Relaxed crystal structures

TaSe (I4/mmm), relaxed in r2SCAN+rVV10:
{"group": "I4/mmm", "cell": {"a": 3.159, "c": 17.004}, "sites": [["Ta", "4e", 0, 0, 0.1847], ["Se", "4e", 0, 0, 0.3967]]}

TaSe (Pnma), relaxed in r2SCAN+rVV10:
{"group": "Pnma", "cell": {"a": 6.824, "b": 3.434, "c": 6.209}, "sites": [["Ta", "4c", 0.0206, 0.25, 0.1707], ["Se", "4c", 0.2037, 0.25, 0.567]]}

TaSe (C2/m), relaxed in r2SCAN+rVV10:
{"group": "C2/m", "cell": {"a": 13.882, "b": 3.443, "c": 9.623, "beta": 96.51}, "sites": [["Ta", "2a", 0, 0, 0], ["Ta", "2c", 0, 0, 0.5], ["Ta", "4i", 0.6591, 0, 0.9567], ["Ta", "4i", 0.5486, 0, 0.2328], ["Se", "4i", 0.1838, 0, 0.1698], ["Se", "4i", 0.9052, 0, 0.2454], ["Se", "4i", 0.6404, 0, 0.4762]]}

TaSe (P21/m), relaxed in r2SCAN+rVV10:
{"group": "P2_1/m", "cell": {"a": 17.358, "b": 3.386, "c": 23.69, "beta": 96.34}, "sites": [["Ta", "2e", 0.0547, 0.25, 0.0317], ["Ta", "2e", 0.2548, 0.25, 0.0319], ["Ta", "2e", 0.4547, 0.25, 0.0316], ["Ta", "2e", 0.6549, 0.25, 0.0317], ["Ta", "2e", 0.8548, 0.25, 0.0315], ["Ta", "2e", 0.1649, 0.75, 0.1004], ["Ta", "2e", 0.3647, 0.75, 0.1004], ["Ta", "2e", 0.5654, 0.75, 0.1002], ["Ta", "2e", 0.7654, 0.75, 0.1002], ["Ta", "2e", 0.9652, 0.75, 0.1002], ["Se", "2e", 0.0727, 0.25, 0.1507], ["Se", "2e", 0.2724, 0.25, 0.1514], ["Se", "2e", 0.4726, 0.25, 0.1506], ["Se", "2e", 0.6734, 0.25, 0.1511], ["Se", "2e", 0.8728, 0.25, 0.1506], ["Ta", "2e", 0.0628, 0.25, 0.3505], ["Ta", "2e", 0.225, 0.75, 0.3587], ["Ta", "2e", 0.3881, 0.25, 0.3628], ["Ta", "2e", 0.5666, 0.75, 0.364], ["Ta", "2e", 0.7235, 0.25, 0.3609], ["Ta", "2e", 0.8932, 0.75, 0.3536], ["Se", "2e", 0.1653, 0.25, 0.2833], ["Se", "2e", 0.3288, 0.75, 0.2888], ["Se", "2e", 0.4941, 0.25, 0.2946], ["Se", "2e", 0.6596, 0.75, 0.2878], ["Se", "2e", 0.8227, 0.25, 0.2858], ["Se", "2e", -0.0075, 0.75, 0.2797], ["Se", "2e", 0.1815, 0.25, 0.4315], ["Se", "2e", 0.3458, 0.75, 0.4336], ["Se", "2e", 0.5135, 0.25, 0.4328], ["Se", "2e", 0.6854, 0.75, 0.4356], ["Se", "2e", 0.8498, 0.25, 0.431], ["Se", "2e", 0.0177, 0.75, 0.4209], ["Ta", "2e", 0.0682, 0.25, 0.4985]]}

TaSe (P21/m), relaxed in r2SCAN+rVV10:
{"group": "P2_1/m", "cell": {"a": 17.368, "b": 3.368, "c": 24.051, "beta": 100.5}, "sites": [["Ta", "2e", 0.0579, 0.25, 0.0315], ["Ta", "2e", 0.2581, 0.25, 0.0319], ["Ta", "2e", 0.4581, 0.25, 0.0316], ["Ta", "2e", 0.6579, 0.25, 0.0316], ["Ta", "2e", 0.8578, 0.25, 0.0317], ["Ta", "2e", 0.1755, 0.75, 0.1], ["Ta", "2e", 0.3755, 0.75, 0.1002], ["Ta", "2e", 0.5756, 0.75, 0.1], ["Ta", "2e", 0.7748, 0.75, 0.1], ["Ta", "2e", 0.9746, 0.75, 0.1], ["Se", "2e", 0.0877, 0.25, 0.1501], ["Se", "2e", 0.2885, 0.25, 0.1512], ["Se", "2e", 0.4883, 0.25, 0.1502], ["Se", "2e", 0.6881, 0.25, 0.1507], ["Se", "2e", 0.8872, 0.25, 0.1508], ["Ta", "2e", 0.0379, 0.25, 0.3586], ["Ta", "2e", 0.2119, 0.75, 0.3612], ["Ta", "2e", 0.3768, 0.25, 0.3597], ["Ta", "2e", 0.5374, 0.75, 0.3568], ["Ta", "2e", 0.7097, 0.25, 0.3543], ["Ta", "2e", 0.8778, 0.75, 0.3552], ["Se", "2e", 0.1377, 0.25, 0.2911], ["Se", "2e", 0.3013, 0.75, 0.2887], ["Se", "2e", 0.4647, 0.25, 0.285], ["Se", "2e", 0.633, 0.75, 0.2845], ["Se", "2e", 0.8025, 0.25, 0.2837], ["Se", "2e", 0.9705, 0.75, 0.2838], ["Se", "2e", 0.1671, 0.25, 0.4338], ["Se", "2e", 0.3432, 0.75, 0.4337], ["Se", "2e", 0.5062, 0.25, 0.4305], ["Se", "2e", 0.6682, 0.75, 0.4281], ["Se", "2e", 0.8407, 0.25, 0.4274], ["Se", "2e", 0.003, 0.75, 0.4307], ["Ta", "2e", 0.25, 0.75, 0.5025]]}

TaSe (P1), relaxed in r2SCAN+rVV10:
{"group": "P1", "cell": {"a": 3.392, "b": 20.539, "c": 23.709, "alpha": 96.81, "beta": 90.5, "gamma": 92.2}, "sites": [["Ta", "1a", 0, 0, 0], ["Ta", "1a", 0.0003, 0.1664, 0.0005], ["Ta", "1a", 0.0009, 0.4993, 0.0007], ["Ta", "1a", 0.0005, 0.9465, 0.7416], ["Ta", "1a", 0.004, 0.3327, 0.0009], ["Ta", "1a", 0.0127, 0.018, 0.1328], ["Ta", "1a", 0.0135, 0.1845, 0.1332], ["Ta", "1a", 0.0132, 0.5179, 0.1333], ["Ta", "1a", 0.0135, 0.6847, 0.133], ["Ta", "1a", 0.0125, 0.8515, 0.133], ["Ta", "1a", 0.0148, 0.3512, 0.1336], ["Ta", "1a", 0.1092, 0.1914, 0.4523], ["Ta", "1a", 0.116, 0.1963, 0.6], ["Ta", "1a", 0.1306, 0.2309, 0.7475], ["Ta", "1a", 0.2369, 0.472, 0.4651], ["Ta", "1a", 0.282, 0.5173, 0.738], ["Ta", "1a", 0.3888, 0.7618, 0.4648], ["Ta", "1a", 0.4302, 0.8039, 0.7377], ["Ta", "1a", 0.5069, 0.0927, 0.0692], ["Ta", "1a", 0.5069, 0.5924, 0.0692], ["Ta", "1a", 0.5072, 0.7594, 0.0692], ["Ta", "1a", 0.5065, 0.926, 0.0688], ["Ta", "1a", 0.5083, 0.2591, 0.0696], ["Ta", "1a", 0.5083, 0.4257, 0.0696], ["Ta", "1a", 0.5178, 0.9445, 0.2016], ["Ta", "1a", 0.5188, 0.1107, 0.2018], ["Ta", "1a", 0.5205, 0.4435, 0.2023], ["Ta", "1a", 0.5202, 0.6107, 0.2019], ["Ta", "1a", 0.5197, 0.778, 0.2017], ["Ta", "1a", 0.5224, 0.2771, 0.2024], ["Ta", "1a", 0.5389, 0.0459, 0.4551], ["Ta", "1a", 0.5527, 0.0804, 0.6025], ["Ta", "1a", 0.5587, 0.0855, 0.7501], ["Ta", "1a", 0.6699, 0.3304, 0.4611], ["Ta", "1a", 0.7048, 0.3725, 0.7413], ["Ta", "1a", 0.815, 0.6181, 0.4669], ["Ta", "1a", 0.8532, 0.6588, 0.7359], ["Ta", "1a", 0.9639, 0.9038, 0.4612], ["Ta", "1a", 0.9999, 0.6663, 0.0005], ["Ta", "1a", 0.9999, 0.8338, 0.0002], ["Se", "1a", 0.0136, 0.9862, 0.3864], ["Se", "1a", 0.0215, 0.8685, 0.2531], ["Se", "1a", 0.0222, 0.5344, 0.2532], ["Se", "1a", 0.0238, 0.0344, 0.2526], ["Se", "1a", 0.0241, 0.2009, 0.253], ["Se", "1a", 0.0274, 0.7013, 0.2526], ["Se", "1a", 0.0292, 0.3671, 0.2538], ["Se", "1a", 0.0301, 0.0096, 0.5326], ["Se", "1a", 0.0687, 0.1242, 0.6804], ["Se", "1a", 0.0839, 0.1459, 0.8208], ["Se", "1a", 0.1498, 0.2788, 0.386], ["Se", "1a", 0.1593, 0.2928, 0.5333], ["Se", "1a", 0.2162, 0.4103, 0.6695], ["Se", "1a", 0.2284, 0.4329, 0.8115], ["Se", "1a", 0.2914, 0.5606, 0.3952], ["Se", "1a", 0.3016, 0.5782, 0.5371], ["Se", "1a", 0.3663, 0.6982, 0.6657], ["Se", "1a", 0.3773, 0.716, 0.8073], ["Se", "1a", 0.4399, 0.8444, 0.3902], ["Se", "1a", 0.4533, 0.8675, 0.5338], ["Se", "1a", 0.4929, 0.5758, 0.9493], ["Se", "1a", 0.4937, 0.9099, 0.9485], ["Se", "1a", 0.4957, 0.0763, 0.9494], ["Se", "1a", 0.4969, 0.2427, 0.9498], ["Se", "1a", 0.4969, 0.7429, 0.9497], ["Se", "1a", 0.5001, 0.4088, 0.9497], ["Se", "1a", 0.5103, 0.984, 0.6692], ["Se", "1a", 0.5217, 0.9981, 0.8165], ["Se", "1a", 0.5823, 0.1307, 0.3817], ["Se", "1a", 0.5996, 0.1527, 0.5221], ["Se", "1a", 0.6388, 0.2672, 0.6699], ["Se", "1a", 0.6568, 0.2907, 0.8164], ["Se", "1a", 0.7125, 0.4189, 0.3919], ["Se", "1a", 0.7256, 0.4342, 0.5352], ["Se", "1a", 0.793, 0.553, 0.6658], ["Se", "1a", 0.8088, 0.575, 0.8095], ["Se", "1a", 0.8621, 0.7023, 0.3943], ["Se", "1a", 0.8774, 0.7241, 0.5364], ["Se", "1a", 0.9427, 0.8426, 0.6677], ["Se", "1a", 0.9547, 0.858, 0.8108]]}

TaSe (P-3m1), relaxed in r2SCAN+rVV10:
{"group": "P-3m1", "cell": {"a": 3.256, "c": 9.123}, "sites": [["Ta", "2d", "1/3", "2/3", 0.1266], ["Se", "2d", "2/3", "1/3", 0.3192]]}

HfSe (P-3m1), no spin, relaxed in r2SCAN+rVV10:
{"group": "P-3m1", "cell": {"a": 3.577, "c": 8.732}, "sites": [["Hf", "2d", "1/3", "2/3", 0.1473], ["Se", "2d", "2/3", "1/3", 0.3307]]}

HfSe (R-3m), no spin, relaxed in r2SCAN+rVV10:
{"group": "R-3m", "cell": {"a": 3.607, "c": 26.12}, "sites": [["Hf", "6c", 0, 0, 0.1173], ["Se", "6c", 0, 0, 0.3907]]}

Ta2Se (P4/nmm), no spin, relaxed in r2SCAN+rVV10:
{"group": "P4/nmm", "origin": 2, "cell": {"a": 3.367, "c": 9.983}, "sites": [["Ta", "2c", 0.25, 0.25, 0.0763], ["Ta", "2c", 0.25, 0.25, 0.7605], ["Se", "2c", 0.25, 0.25, 0.3606]]}

TaSe (R-3m), relaxed in vdW-DF-cx:
{"group": "R-3m", "cell": {"a": 3.293, "c": 26.157}, "sites": [["Ta", "6c", 0, 0, 0.1255], ["Se", "6c", 0, 0, 0.3919]]}

TaSe (P21/m), relaxed in r2SCAN+rVV10:
{"group": "P2_1/m", "cell": {"a": 10.298, "b": 3.394, "c": 13.712, "beta": 91.48}, "sites": [["Ta", "2e", 0.0216, 0.25, 0.293], ["Ta", "2e", 0.1747, 0.25, 0.6291], ["Ta", "2e", 0.3916, 0.25, 0.1022], ["Ta", "2e", 0.6947, 0.25, 0.2342], ["Ta", "2e", 0.7603, 0.25, 0.7708], ["Ta", "2e", 0.8931, 0.25, 0.5349], ["Se", "2e", 0.1277, 0.25, 0.8218], ["Se", "2e", 0.1349, 0.25, 0.1094], ["Se", "2e", 0.2639, 0.25, 0.3779], ["Se", "2e", 0.5079, 0.25, 0.7686], ["Se", "2e", 0.6384, 0.25, 0.0408], ["Se", "2e", 0.6504, 0.25, 0.4215]]}
